Relaxed structures from a DFT study of vanadium (V, which isn't a vacancy) on Si's site in Si (Fd-3m)

They can include metastable forms and reference structures, such as a clean host or a free molecule. Learned potentials proposed many of the starting structures, and made any amorphous part.

A periodic cell (Si215V, charge -1, net moment 2 μB), relaxed in HSE06:
216
Lattice="16.3327 0 0 0 0 16.3327 0 -16.3327 0" pbc="T T T"
Si 0.68 -15.653 0.679
Si 6.13 -15.651 0.686
Si 11.568 -15.652 0.681
Si 3.402 -12.931 0.68
Si 8.848 -12.93 0.68
Si 14.29 -12.93 0.681
Si 0.681 -10.202 0.686
Si 6.124 -10.208 0.68
Si 11.569 -10.209 0.68
Si 3.403 -7.485 0.68
Si 8.847 -7.486 0.68
Si 14.29 -7.492 0.686
Si 0.681 -4.764 0.681
Si 6.124 -4.764 0.68
Si 11.569 -4.763 0.68
Si 3.403 -2.042 0.681
Si 8.841 -2.043 0.686
Si 14.291 -2.041 0.679
Si 4.763 -14.291 2.042
Si 10.208 -14.291 2.042
Si 15.652 -14.292 2.042
Si 2.042 -11.569 2.042
Si 7.486 -11.569 2.042
Si 12.929 -11.569 2.041
Si 4.763 -8.847 2.042
Si 10.208 -8.847 2.042
Si 15.652 -8.847 2.042
Si 2.042 -6.125 2.042
Si 7.486 -6.125 2.042
Si 12.929 -6.125 2.042
Si 4.763 -3.403 2.041
Si 10.208 -3.403 2.042
Si 15.652 -3.402 2.042
Si 2.041 -0.681 2.042
Si 7.486 -0.681 2.042
Si 12.93 -0.681 2.042
Si 3.403 -15.652 3.403
Si 8.841 -15.651 3.397
Si 14.291 -15.653 3.404
Si 0.681 -12.93 3.403
Si 6.124 -12.93 3.404
Si 11.57 -12.931 3.403
Si 3.403 -10.209 3.404
Si 8.847 -10.208 3.403
Si 14.29 -10.202 3.397
Si 0.681 -7.492 3.397
Si 6.124 -7.486 3.403
Si 11.569 -7.485 3.404
Si 3.402 -4.763 3.403
Si 8.848 -4.764 3.404
Si 14.29 -4.764 3.403
Si 0.68 -2.041 3.404
Si 6.13 -2.043 3.397
Si 11.568 -2.042 3.403
Si 2.038 -14.295 4.767
Si 7.486 -14.291 4.764
Si 12.93 -14.291 4.765
Si 4.762 -11.571 4.766
Si 10.208 -11.57 4.764
Si 15.652 -11.557 4.752
Si 2.042 -8.847 4.764
Si 7.486 -8.847 4.764
Si 12.929 -8.847 4.764
Si 4.763 -6.124 4.764
Si 10.21 -6.123 4.766
Si 15.653 -6.137 4.752
Si 2.042 -3.403 4.765
Si 7.486 -3.403 4.764
Si 12.934 -3.399 4.767
Si 4.776 -0.681 4.752
Si 10.196 -0.68 4.752
Si 15.652 -0.681 4.768
Si 0.679 -15.653 6.132
Si 6.125 -15.652 6.124
Si 11.553 -15.659 6.109
Si 3.4 -12.932 6.127
Si 8.848 -12.931 6.125
Si 14.297 -12.914 6.109
Si 0.681 -10.208 6.124
Si 6.124 -10.209 6.125
Si 11.57 -10.209 6.125
Si 3.402 -7.485 6.125
Si 8.848 -7.485 6.125
Si 14.29 -7.486 6.124
Si 0.674 -4.78 6.109
Si 6.124 -4.763 6.125
Si 11.571 -4.762 6.127
Si 3.419 -2.035 6.109
Si 8.847 -2.042 6.124
Si 14.292 -2.041 6.132
Si 4.761 -14.295 7.49
Si 10.209 -14.291 7.486
Si 15.64 -14.275 7.469
Si 2.038 -11.572 7.49
Si 7.486 -11.569 7.485
Si 12.93 -11.571 7.486
Si 4.763 -8.847 7.485
Si 10.208 -8.847 7.485
Si 15.652 -8.847 7.486
Si 2.042 -6.123 7.486
Si 7.486 -6.125 7.485
Si 12.934 -6.122 7.49
Si 4.762 -3.403 7.486
Si 10.21 -3.399 7.49
Si 15.664 -3.419 7.469
Si 2.058 -0.693 7.469
Si 7.486 -0.681 7.486
Si 12.913 -0.668 7.469
Si 3.395 -15.653 8.848
Si 8.848 -15.653 8.848
Si 14.239 -15.601 8.795
Si 0.679 -12.937 8.848
Si 6.125 -12.93 8.846
Si 3.403 -10.208 8.846
Si 8.841 -10.202 8.846
Si 14.291 -10.21 8.848
Si 0.68 -7.484 8.848
Si 6.13 -7.492 8.846
Si 11.568 -7.486 8.846
Si 8.847 -4.764 8.846
Si 14.292 -4.757 8.848
Si 0.732 -2.093 8.795
Si 6.123 -2.041 8.847
Si 11.576 -2.041 8.848
Si 11.553 -12.914 8.853
Si 3.419 -4.78 8.853
Si 2.058 -14.274 10.22
Si 7.486 -14.292 10.208
Si 12.913 -14.275 10.196
Si 4.776 -11.557 10.208
Si 10.196 -11.557 10.208
Si 15.652 -11.573 10.208
Si 2.041 -8.847 10.208
Si 7.486 -8.847 10.208
Si 12.93 -8.847 10.208
Si 4.776 -6.137 10.208
Si 10.196 -6.137 10.208
Si 15.652 -6.121 10.208
Si 2.058 -3.419 10.196
Si 7.486 -3.402 10.208
Si 12.913 -3.419 10.22
Si 4.759 -0.681 10.208
Si 10.212 -0.681 10.208
V 15.652 -0.68 10.208
Si 6.123 -15.653 11.569
Si 11.576 -15.653 11.568
Si 0.732 -15.601 11.621
Si 3.419 -12.914 11.563
Si 8.847 -12.93 11.57
Si 14.292 -12.937 11.568
Si 0.68 -10.21 11.569
Si 6.13 -10.202 11.57
Si 11.568 -10.208 11.57
Si 3.403 -7.486 11.57
Si 8.841 -7.492 11.57
Si 14.291 -7.484 11.569
Si 0.679 -4.757 11.568
Si 6.125 -4.764 11.57
Si 11.553 -4.78 11.563
Si 14.24 -2.093 11.62
Si 3.395 -2.041 11.568
Si 8.848 -2.041 11.569
Si 4.762 -14.291 12.93
Si 10.211 -14.295 12.926
Si 15.664 -14.275 12.947
Si 2.042 -11.571 12.93
Si 7.486 -11.569 12.931
Si 12.934 -11.572 12.927
Si 4.763 -8.847 12.931
Si 10.208 -8.847 12.931
Si 15.652 -8.847 12.93
Si 2.038 -6.122 12.926
Si 7.485 -6.125 12.931
Si 12.93 -6.123 12.93
Si 4.761 -3.399 12.927
Si 10.209 -3.403 12.93
Si 15.64 -3.419 12.947
Si 2.058 -0.669 12.947
Si 7.486 -0.681 12.93
Si 12.913 -0.693 12.947
Si 3.419 -15.659 14.307
Si 8.847 -15.652 14.292
Si 14.292 -15.653 14.284
Si 0.674 -12.914 14.307
Si 6.124 -12.931 14.291
Si 11.571 -12.932 14.289
Si 3.402 -10.209 14.291
Si 8.848 -10.209 14.291
Si 14.29 -10.208 14.292
Si 0.681 -7.486 14.292
Si 6.124 -7.485 14.291
Si 11.569 -7.485 14.291
Si 3.4 -4.762 14.289
Si 8.847 -4.763 14.291
Si 14.297 -4.78 14.307
Si 0.679 -2.041 14.284
Si 6.125 -2.042 14.292
Si 11.553 -2.036 14.307
Si 12.934 -14.295 15.65
Si 2.038 -3.399 15.65
Si 15.652 -0.681 15.648
Si 2.042 -14.291 15.651
Si 7.486 -14.291 15.652
Si 4.763 -11.57 15.652
Si 10.21 -11.571 15.65
Si 15.653 -11.557 15.664
Si 2.042 -8.847 15.652
Si 7.486 -8.847 15.652
Si 12.929 -8.847 15.652
Si 4.762 -6.123 15.65
Si 10.208 -6.124 15.652
Si 15.652 -6.137 15.664
Si 7.485 -3.403 15.652
Si 12.93 -3.403 15.651
Si 4.776 -0.68 15.664
Si 10.196 -0.681 15.664

A periodic cell (Si215V, net moment 1 μB), relaxed in HSE06:
216
Lattice="16.3327 0 0 0 0 16.3327 0 -16.3327 0" pbc="T T T"
Si 0.681 -15.652 0.68
Si 6.126 -15.652 0.682
Si 11.569 -15.652 0.681
Si 3.403 -12.932 0.679
Si 8.847 -12.93 0.68
Si 14.291 -12.93 0.681
Si 0.682 -10.204 0.686
Si 6.125 -10.208 0.68
Si 11.568 -10.209 0.681
Si 3.404 -7.484 0.681
Si 8.847 -7.486 0.68
Si 14.29 -7.489 0.686
Si 0.681 -4.763 0.681
Si 6.125 -4.763 0.681
Si 11.569 -4.762 0.679
Si 3.403 -2.042 0.681
Si 8.846 -2.042 0.682
Si 14.291 -2.041 0.68
Si 4.764 -14.291 2.041
Si 10.208 -14.291 2.041
Si 15.652 -14.291 2.041
Si 2.043 -11.57 2.041
Si 7.486 -11.569 2.041
Si 12.929 -11.571 2.042
Si 4.764 -8.847 2.041
Si 10.208 -8.847 2.041
Si 15.652 -8.847 2.041
Si 2.043 -6.123 2.042
Si 7.486 -6.125 2.041
Si 12.929 -6.123 2.041
Si 4.764 -3.402 2.041
Si 10.208 -3.402 2.041
Si 15.652 -3.402 2.041
Si 2.042 -0.68 2.041
Si 7.486 -0.68 2.041
Si 12.93 -0.68 2.041
Si 3.403 -15.652 3.402
Si 8.846 -15.652 3.401
Si 14.291 -15.652 3.403
Si 0.681 -12.93 3.402
Si 6.125 -12.93 3.402
Si 11.569 -12.931 3.403
Si 3.404 -10.209 3.402
Si 8.847 -10.208 3.402
Si 14.29 -10.204 3.397
Si 0.682 -7.489 3.397
Si 6.125 -7.486 3.402
Si 11.568 -7.484 3.402
Si 3.403 -4.762 3.403
Si 8.847 -4.763 3.402
Si 14.291 -4.763 3.402
Si 0.681 -2.041 3.403
Si 6.126 -2.042 3.401
Si 11.569 -2.042 3.402
Si 2.042 -14.292 4.764
Si 7.486 -14.291 4.763
Si 12.932 -14.291 4.765
Si 4.764 -11.57 4.763
Si 10.208 -11.57 4.763
Si 15.654 -11.558 4.753
Si 2.044 -8.846 4.761
Si 7.486 -8.847 4.763
Si 12.928 -8.847 4.761
Si 4.764 -6.124 4.763
Si 10.208 -6.123 4.763
Si 15.65 -6.136 4.753
Si 2.04 -3.403 4.765
Si 7.486 -3.402 4.763
Si 12.931 -3.402 4.764
Si 4.767 -0.68 4.761
Si 10.205 -0.681 4.761
Si 15.652 -0.68 4.764
Si 6.125 -15.652 6.124
Si 11.567 -15.654 6.122
Si 0.677 -15.65 6.125
Si 3.402 -12.93 6.125
Si 8.848 -12.931 6.124
Si 14.292 -12.911 6.109
Si 0.682 -10.205 6.121
Si 6.126 -10.209 6.123
Si 11.567 -10.207 6.122
Si 3.405 -7.487 6.122
Si 8.846 -7.484 6.123
Si 14.29 -7.489 6.121
Si 0.681 -4.783 6.109
Si 6.124 -4.762 6.124
Si 11.57 -4.763 6.125
Si 3.405 -2.039 6.122
Si 8.847 -2.042 6.124
Si 14.295 -2.043 6.125
Si 4.763 -14.292 7.486
Si 10.21 -14.291 7.487
Si 15.656 -14.262 7.465
Si 2.044 -11.563 7.483
Si 7.486 -11.57 7.484
Si 12.929 -11.564 7.484
Si 4.767 -8.846 7.484
Si 10.205 -8.847 7.484
Si 15.652 -8.847 7.484
Si 2.043 -6.129 7.484
Si 7.486 -6.123 7.484
Si 12.928 -6.13 7.483
Si 4.762 -3.403 7.487
Si 10.209 -3.402 7.486
Si 15.649 -3.431 7.465
Si 2.044 -0.675 7.483
Si 7.486 -0.68 7.485
Si 12.928 -0.686 7.483
Si 8.847 -15.652 8.847
Si 14.247 -15.578 8.802
Si 0.683 -12.919 8.844
Si 6.126 -12.93 8.846
Si 11.554 -12.911 8.847
Si 3.406 -10.205 8.845
Si 8.842 -10.204 8.845
Si 14.29 -10.205 8.846
Si 0.682 -7.488 8.846
Si 6.131 -7.489 8.845
Si 11.566 -7.489 8.845
Si 3.418 -4.783 8.847
Si 8.846 -4.764 8.846
Si 14.289 -4.774 8.844
Si 0.725 -2.116 8.802
Si 6.125 -2.041 8.847
Si 3.403 -15.65 8.851
Si 11.57 -2.043 8.851
Si 2.062 -14.262 10.204
Si 7.486 -14.291 10.208
Si 12.91 -14.262 10.211
Si 4.775 -11.558 10.206
Si 10.198 -11.558 10.21
Si 15.652 -11.564 10.208
Si 2.044 -8.847 10.208
Si 7.486 -8.847 10.208
Si 12.928 -8.847 10.208
Si 4.775 -6.136 10.21
Si 10.198 -6.135 10.206
Si 15.652 -6.13 10.208
Si 2.062 -3.431 10.211
Si 7.486 -3.402 10.208
Si 12.91 -3.431 10.204
Si 4.764 -0.68 10.208
Si 10.208 -0.68 10.208
V 15.652 -0.68 10.208
Si 6.125 -15.652 11.569
Si 11.57 -15.65 11.565
Si 0.725 -15.578 11.613
Si 3.418 -12.911 11.569
Si 8.846 -12.93 11.569
Si 14.289 -12.919 11.571
Si 0.682 -10.205 11.57
Si 6.131 -10.204 11.571
Si 11.566 -10.205 11.57
Si 3.406 -7.489 11.57
Si 8.842 -7.489 11.571
Si 14.29 -7.488 11.57
Si 0.683 -4.774 11.571
Si 6.126 -4.764 11.569
Si 11.554 -4.783 11.569
Si 14.247 -2.116 11.614
Si 3.403 -2.043 11.565
Si 8.847 -2.041 11.569
Si 4.762 -14.291 12.928
Si 10.209 -14.292 12.93
Si 2.043 -11.564 12.931
Si 7.486 -11.571 12.931
Si 12.928 -11.563 12.932
Si 4.767 -8.847 12.932
Si 10.205 -8.846 12.932
Si 15.652 -8.847 12.932
Si 2.044 -6.13 12.932
Si 7.486 -6.123 12.931
Si 12.929 -6.129 12.931
Si 4.763 -3.402 12.93
Si 10.21 -3.403 12.928
Si 2.044 -0.686 12.932
Si 7.486 -0.68 12.93
Si 12.928 -0.675 12.932
Si 15.649 -14.262 12.95
Si 15.656 -3.431 12.95
Si 3.405 -15.654 14.294
Si 8.847 -15.652 14.291
Si 14.295 -15.65 14.291
Si 0.681 -12.911 14.306
Si 6.124 -12.932 14.291
Si 11.57 -12.93 14.291
Si 3.405 -10.207 14.293
Si 8.846 -10.209 14.292
Si 14.29 -10.205 14.294
Si 0.682 -7.489 14.294
Si 6.126 -7.484 14.292
Si 11.567 -7.487 14.293
Si 3.402 -4.763 14.291
Si 8.848 -4.762 14.291
Si 14.292 -4.783 14.306
Si 0.677 -2.044 14.291
Si 6.125 -2.042 14.291
Si 11.567 -2.039 14.294
Si 2.04 -14.291 15.651
Si 7.486 -14.291 15.652
Si 12.931 -14.292 15.652
Si 4.764 -11.57 15.652
Si 10.208 -11.57 15.652
Si 15.65 -11.558 15.663
Si 2.044 -8.847 15.655
Si 7.486 -8.847 15.652
Si 12.928 -8.846 15.655
Si 4.764 -6.123 15.652
Si 10.208 -6.124 15.652
Si 15.654 -6.136 15.663
Si 2.042 -3.402 15.652
Si 7.486 -3.402 15.652
Si 12.932 -3.403 15.651
Si 4.767 -0.681 15.655
Si 10.205 -0.68 15.655
Si 15.652 -0.68 15.652
